Relaxed structures: Fddd TiGe2(010) on Im-3m W(110)

3 cells of TiGe2(010) on 10 of W(110), with [100] along [1-13]; the film is strained by +4.8% and +2.4% in the plane and −1.1% along its normal. The learned potential PET-MAD placed the film on the substrate, for up to three pairs of terminations. DFT then relaxed up to 6 Å on each side of the interface, with the rest of the substrate held and the rest of the film rigid, and the same atoms of each slab alone.

The interface (36 Ge, 18 Ti and 60 W atoms), relaxed in r2SCAN+rVV10:
114
Lattice="0.9119 5.1584 0 -13.6782 0 0 0 0 38.4" pbc="T T F"
W -12.765 1.292 7.026
W -10.03 1.292 7.026
W -7.294 1.292 7.026
W -4.559 1.292 7.026
W -1.823 1.292 7.026
W -10.942 3.872 7.026
W -8.206 3.872 7.026
W -5.47 3.872 7.026
W -2.735 3.872 7.026
W 0.001 3.872 7.026
W -10.941 0.001 9.177
W -8.206 0.001 9.177
W -5.47 0.001 9.177
W -2.734 0.001 9.177
W 0.001 0.001 9.177
W -11.853 2.58 9.177
W -9.118 2.58 9.177
W -6.382 2.58 9.177
W -3.646 2.58 9.177
W -0.911 2.58 9.177
W -12.766 1.29 11.405
W -10.031 1.29 11.405
W -7.295 1.29 11.405
W -4.559 1.29 11.405
W -1.824 1.29 11.405
W -10.943 3.869 11.405
W -8.207 3.869 11.405
W -5.471 3.869 11.405
W -2.736 3.869 11.405
W 0 3.869 11.405
W -10.941 0 13.64
W -8.208 0 13.641
W -5.473 0.001 13.642
W -11.855 2.575 13.64
W -9.119 2.579 13.646
W -6.383 2.581 13.64
W -3.647 2.579 13.639
W -0.913 2.578 13.637
W -1.825 5.158 13.638
W 0.912 5.155 13.641
W -12.784 1.287 15.868
W -10.03 1.289 15.876
W -7.285 1.292 15.88
W -4.562 1.284 15.861
W -1.825 1.284 15.873
W -10.953 3.865 15.874
W -8.204 3.866 15.878
W -5.458 3.868 15.873
W -2.735 3.871 15.87
W -0.001 3.871 15.863
W -8.201 0.038 18.073
W -11.879 2.568 18.055
W -9.123 2.584 18.129
W -6.357 2.598 18.074
W -3.641 2.563 18.08
W -0.93 2.584 18.081
W -10.031 5.12 18.057
W -4.533 5.151 18.128
W -1.821 5.157 18.08
W 0.891 5.153 18.139
Ge -12.189 0.856 20.239
Ge -1.679 1.203 20.233
Ge -7.545 1.757 20.192
Ge -10.727 3.379 20.195
Ge -2.82 3.894 20.219
Ti -4.683 1.483 20.321
Ti 0.122 3.592 20.333
Ge -5.935 4.314 20.275
Ti -8.62 5.034 20.487
Ge -9.138 2.477 21.958
Ge -12.736 4.935 22.36
Ti -1.824 5.1 22.404
Ge -5.457 0.395 22.481
Ge -4.076 2.712 22.488
Ti -6.703 3.289 22.549
Ti -11.549 1.717 22.581
Ge -0.366 2.642 22.691
Ge -8.707 5.046 23.19
Ge -7.254 0.785 24.082
Ge -11.113 4.129 24.09
Ge -2.342 2.408 24.152
Ti -9.135 2.506 24.626
Ti -0.287 0.826 24.682
Ti -4.296 4.197 24.674
Ge -11.56 1.61 25.338
Ge -6.697 3.329 25.338
Ge -1.833 5.049 25.338
Ge -4.723 1.608 26.085
Ge 0.14 3.327 26.085
Ge -8.675 5.047 26.085
Ti -7.16 0.746 26.843
Ti -2.296 2.465 26.843
Ti -11.111 4.185 26.843
Ge -0.307 0.752 27.506
Ge -9.122 2.472 27.506
Ge -4.259 4.191 27.506
Ge -11.54 1.621 28.123
Ge -6.677 3.341 28.123
Ge -1.814 5.06 28.123
Ti -4.729 1.597 28.795
Ti 0.134 3.316 28.795
Ti -8.681 5.036 28.795
Ge -7.157 0.762 29.736
Ge -2.294 2.482 29.736
Ge -11.109 4.201 29.736
Ge -0.252 0.835 30.367
Ge -9.066 2.555 30.367
Ge -4.203 4.274 30.367
Ti -11.426 1.556 30.798
Ti -6.562 3.275 30.798
Ti -1.699 4.995 30.798
Ge -4.394 1.705 31.455
Ge 0.469 3.425 31.455
Ge -8.345 5.144 31.455

The strained slab of Fddd TiGe2(010) alone (36 Ge and 18 Ti atoms), relaxed in r2SCAN+rVV10:
54
Lattice="0.9119 5.1584 0 -13.6782 0 0 0 0 25.6" pbc="T T F"
Ge -11.27 1.697 6.966
Ge -6.407 3.416 6.966
Ge -1.543 5.136 6.966
Ti -4.613 1.55 7.635
Ti 0.251 3.269 7.635
Ti -8.564 4.988 7.635
Ge -7.116 0.861 7.996
Ge -2.252 2.581 7.996
Ge -11.067 4.3 7.996
Ge -0.349 0.759 8.715
Ge -9.164 2.478 8.715
Ge -4.3 4.197 8.715
Ti -11.555 1.56 9.673
Ti -6.692 3.279 9.673
Ti -1.828 4.998 9.673
Ge -4.681 1.599 10.319
Ge 0.182 3.318 10.319
Ge -8.633 5.038 10.319
Ge -7.131 0.735 11.001
Ge -2.267 2.454 11.001
Ge -11.082 4.174 11
Ti -0.309 0.727 11.605
Ti -9.124 2.447 11.605
Ti -4.261 4.166 11.605
Ge -11.551 1.592 12.428
Ge -6.688 3.311 12.428
Ge -1.824 5.031 12.428
Ge -4.714 1.59 13.174
Ge 0.149 3.31 13.174
Ge -8.666 5.029 13.174
Ti -7.15 0.728 13.932
Ti -2.287 2.447 13.932
Ti -11.102 4.167 13.932
Ge -0.298 0.735 14.595
Ge -9.113 2.454 14.595
Ge -4.25 4.174 14.595
Ge -11.531 1.604 15.213
Ge -6.668 3.323 15.213
Ge -1.804 5.043 15.213
Ti -4.72 1.579 15.885
Ti 0.143 3.299 15.885
Ti -8.672 5.018 15.885
Ge -7.148 0.744 16.826
Ge -2.285 2.464 16.826
Ge -11.1 4.183 16.826
Ge -0.243 0.818 17.457
Ge -9.057 2.537 17.457
Ge -4.194 4.256 17.457
Ti -11.416 1.538 17.887
Ti -6.553 3.258 17.887
Ti -1.69 4.977 17.887
Ge -4.385 1.688 18.544
Ge 0.478 3.407 18.544
Ge -8.336 5.127 18.544
